Relaxed structures: P63/mmc WSe2(0001) on Fd-3m ZnAl2O4(111)

6 cells of WSe2(0001) on 2 of ZnAl2O4(111), with [1-100] along [1-10]; the film is strained by −0.2% and −0.2% in the plane and +0.5% along its normal. The learned potential PET-MAD placed the film on the substrate, for up to three pairs of terminations. DFT then relaxed up to 6 Å on each side of the interface, with the rest of the substrate held and the rest of the film rigid, and the same atoms of each slab alone.

The interface (32 Al, 64 O, 48 Se, 24 W and 16 Zn atoms), relaxed in r2SCAN+rVV10:
184
Lattice="-2.85 4.9364 0 -8.5501 -4.9364 0 0 0 57.6" pbc="T T F"
Al -5.715 3.277 7.034
Zn -5.801 -3.349 7.618
Zn -2.774 1.69 7.687
O -2.883 -0.165 7.883
O -7 2.537 7.901
O -4.432 2.521 7.89
O -9.844 -2.392 8.106
O -7.229 -2.381 8.075
O -8.526 -0.133 8.078
O -5.674 0.014 8.177
O -0.029 -0.017 8.166
Al -8.518 -3.272 9
Al -9.942 -0.804 9
Al -7.149 -0.836 8.987
Al -4.36 -0.798 9.146
Al -5.722 1.559 9.148
Al -1.331 -0.769 9.163
O -2.847 -1.644 9.969
O -8.536 -1.638 10.068
O -7.304 -4.216 10.228
O -1.295 0.715 10.248
O -4.398 0.752 10.223
O -2.877 3.458 10.249
O -5.671 -1.467 10.251
O -6.956 0.76 10.254
Zn -5.745 -3.315 10.854
Zn -2.809 1.67 10.894
Al -8.531 -4.925 11.43
Al -5.725 -0.014 11.452
Zn -8.555 -1.647 11.968
Zn -2.846 -1.642 11.986
O -8.55 -3.478 12.68
O -10.137 -0.729 12.68
O -6.963 -0.729 12.68
O -4.437 -0.729 12.68
O -1.263 -0.729 12.68
O -5.7 1.459 12.68
O -5.7 -3.291 12.812
O -2.85 1.645 12.812
Al -7.125 -4.114 13.778
Al -5.7 -1.646 13.778
Al -7.125 0.823 13.778
Al -4.275 0.823 13.778
Al -1.425 0.823 13.778
Al -2.85 3.291 13.778
O -5.7 0 14.743
O 0 0 14.743
O -6.963 -2.562 14.875
O -4.437 -2.562 14.875
O -8.55 0.187 14.875
O -2.85 0.187 14.875
O -4.113 2.375 14.875
O -1.587 2.375 14.875
Zn -8.55 -1.645 15.523
Zn -2.85 -1.646 15.523
Al -5.7 -3.291 16.105
Al -2.85 1.645 16.105
Zn -5.7 0 16.686
Zn 0 0 16.686
O -6.963 -4.02 17.334
O -5.7 -1.833 17.334
O -7.287 0.916 17.334
O -4.113 0.916 17.334
O -1.587 0.916 17.334
O -2.85 3.104 17.334
O -8.55 -1.645 17.467
O -2.85 -1.646 17.467
Al -7.125 -2.468 18.432
Al -4.275 -2.468 18.432
Al -8.55 0 18.432
Al -2.85 0 18.432
Al -4.275 2.468 18.432
Al -1.425 2.468 18.432
O -5.7 -3.291 19.397
O -2.85 1.645 19.397
O -8.55 -3.104 19.529
O -9.813 -0.916 19.529
O -7.287 -0.916 19.529
O -4.113 -0.916 19.529
O -1.587 -0.916 19.529
O -5.7 1.833 19.529
Zn -8.546 -4.934 20.234
Zn -5.704 -0.002 20.186
Al -2.823 -1.63 20.74
Al -8.576 -1.661 20.771
Zn -8.591 1.621 21.307
Zn -2.806 1.67 21.336
O -9.8 -2.368 22.013
O -7.272 -2.376 21.98
O -8.542 -0.175 21.98
O -2.857 -0.179 21.968
O -6.991 2.545 21.967
O -4.433 2.55 21.968
O -5.703 -0.002 22.196
O -2.855 4.932 22.163
Al -7.209 -0.872 23.027
Al -4.197 -0.849 23.026
Al -5.683 1.725 23.027
Al -8.569 -3.308 23.213
Al -9.998 -0.833 23.212
Al -4.254 4.125 23.21
O -5.734 3.271 24.041
O -8.511 -1.623 24.081
O -5.675 -1.487 24.247
O -10.102 0.748 24.152
O -4.401 0.748 24.232
O -1.313 0.733 24.172
O -6.972 0.765 24.249
O -2.871 3.429 24.172
Zn -8.613 1.608 24.588
Zn -2.77 1.69 24.589
Al -5.684 0.006 25.081
Se -8.535 -1.675 27.263
Se -11.374 -0.028 27.256
Se -8.535 1.621 27.341
Se -2.816 1.63 27.329
Se -5.665 3.28 27.286
Se -5.678 -0.012 27.465
W -9.454 -3.308 28.965
W -6.68 -1.706 29.006
W -9.481 -0.048 28.971
W -3.714 -0.034 29.011
W -6.639 1.691 29.02
W -3.784 3.283 28.977
Se -11.374 -0.019 30.643
Se -5.676 -0.022 30.641
Se -8.55 -1.675 30.671
Se -8.548 1.608 30.669
Se -2.802 1.642 30.651
Se -5.65 3.28 30.698
Se -9.472 -3.31 33.933
Se -6.622 -1.665 33.933
Se -9.472 -0.019 33.933
Se -3.772 -0.019 33.933
Se -6.622 1.626 33.933
Se -3.772 3.272 33.933
W -8.523 -1.664 35.603
W -11.373 -0.019 35.603
W -5.673 -0.019 35.603
W -8.523 1.627 35.603
W -2.823 1.627 35.603
W -5.673 3.272 35.603
Se -9.472 -3.309 37.273
Se -6.622 -1.664 37.273
Se -9.472 -0.018 37.273
Se -3.772 -0.018 37.273
Se -6.622 1.627 37.273
Se -3.772 3.273 37.273
Se -8.523 -1.666 40.503
Se -11.373 -0.02 40.503
Se -5.673 -0.02 40.503
Se -8.523 1.625 40.503
Se -2.823 1.625 40.503
Se -5.673 3.271 40.503
W -9.473 -3.312 42.172
W -6.623 -1.666 42.172
W -9.473 -0.021 42.172
W -3.773 -0.021 42.172
W -6.623 1.625 42.172
W -3.773 3.27 42.172
Se -8.522 -1.666 43.842
Se -11.373 -0.021 43.842
Se -5.672 -0.021 43.842
Se -8.522 1.625 43.842
Se -2.822 1.625 43.842
Se -5.672 3.27 43.842
Se -9.466 -3.314 47.158
Se -6.615 -1.668 47.158
Se -9.466 -0.023 47.158
Se -3.765 -0.023 47.158
Se -6.616 1.623 47.158
Se -3.765 3.268 47.158
W -8.517 -1.667 48.821
W -11.367 -0.021 48.821
W -5.667 -0.021 48.821
W -8.517 1.624 48.821
W -2.817 1.624 48.821
W -5.667 3.269 48.821
Se -9.463 -3.312 50.488
Se -6.614 -1.667 50.488
Se -9.463 -0.021 50.488
Se -3.764 -0.021 50.488
Se -6.614 1.624 50.488
Se -3.764 3.269 50.488

The strained slab of P63/mmc WSe2(0001) alone (48 Se and 24 W atoms), relaxed in r2SCAN+rVV10:
72
Lattice="-2.85 4.9364 0 -8.5501 -4.9364 0 0 0 38.4" pbc="T T F"
Se -8.499 -1.679 7.618
Se -11.349 -0.034 7.618
Se -5.649 -0.033 7.618
Se -8.5 1.612 7.618
Se -2.799 1.612 7.618
Se -5.649 3.258 7.618
W -9.449 -3.325 9.286
W -6.599 -1.679 9.286
W -9.449 -0.034 9.286
W -3.749 -0.034 9.286
W -6.599 1.612 9.286
W -3.749 3.257 9.286
Se -8.499 -1.679 10.955
Se -11.349 -0.033 10.955
Se -5.649 -0.034 10.955
Se -8.499 1.612 10.955
Se -2.799 1.612 10.955
Se -5.649 3.257 10.955
Se -9.457 -3.333 14.244
Se -6.607 -1.687 14.244
Se -9.457 -0.042 14.244
Se -3.757 -0.042 14.244
Se -6.607 1.603 14.244
Se -3.757 3.249 14.244
W -8.508 -1.687 15.914
W -11.358 -0.041 15.914
W -5.658 -0.042 15.914
W -8.508 1.604 15.914
W -2.808 1.604 15.914
W -5.658 3.249 15.914
Se -9.457 -3.332 17.584
Se -6.607 -1.687 17.584
Se -9.457 -0.041 17.584
Se -3.757 -0.041 17.584
Se -6.607 1.604 17.584
Se -3.757 3.25 17.584
Se -8.508 -1.689 20.814
Se -11.359 -0.043 20.814
Se -5.659 -0.043 20.814
Se -8.508 1.602 20.814
Se -2.809 1.602 20.814
Se -5.659 3.248 20.814
W -9.458 -3.335 22.483
W -6.608 -1.689 22.483
W -9.458 -0.044 22.483
W -3.758 -0.044 22.483
W -6.608 1.602 22.483
W -3.758 3.247 22.483
Se -8.508 -1.689 24.153
Se -11.358 -0.044 24.153
Se -5.658 -0.044 24.153
Se -8.508 1.602 24.153
Se -2.808 1.602 24.153
Se -5.658 3.247 24.153
Se -9.451 -3.337 27.468
Se -6.601 -1.691 27.468
Se -9.451 -0.046 27.468
Se -3.751 -0.046 27.468
Se -6.601 1.6 27.468
Se -3.751 3.245 27.468
W -8.502 -1.69 29.132
W -11.352 -0.044 29.132
W -5.652 -0.044 29.132
W -8.502 1.601 29.132
W -2.802 1.601 29.132
W -5.652 3.247 29.132
Se -9.449 -3.335 30.799
Se -6.599 -1.69 30.799
Se -9.449 -0.044 30.799
Se -3.749 -0.044 30.799
Se -6.599 1.601 30.799
Se -3.749 3.247 30.799
